Relaxed crystal structures

Sc6Ni5 (Immm), relaxed in r2SCAN:
{"group": "Immm", "cell": {"a": 4.388, "b": 6.329, "c": 13.263}, "sites": [["Sc", "4g", 0, 0.2523, 0], ["Sc", "8l", 0, 0.2463, 0.3356], ["Ni", "2b", 0, 0.5, 0.5], ["Ni", "4i", 0, 0, 0.1655], ["Ni", "4j", 0.5, 0, 0.3221]]}

Sc6Co5 (Immm), relaxed in r2SCAN:
{"group": "Immm", "cell": {"a": 4.461, "b": 6.145, "c": 13.337}, "sites": [["Sc", "4g", 0, 0.2538, 0], ["Sc", "8l", 0, 0.2474, 0.3342], ["Co", "2b", 0, 0.5, 0.5], ["Co", "4i", 0, 0, 0.1649], ["Co", "4j", 0.5, 0, 0.3275]]}

Sc6Pd5 (Immm), relaxed in r2SCAN:
{"group": "Immm", "cell": {"a": 4.584, "b": 6.629, "c": 13.798}, "sites": [["Sc", "4g", 0, 0.2545, 0], ["Sc", "8l", 0, 0.246, 0.3364], ["Pd", "2b", 0, 0.5, 0.5], ["Pd", "4i", 0, 0, 0.1659], ["Pd", "4j", 0.5, 0, 0.3261]]}
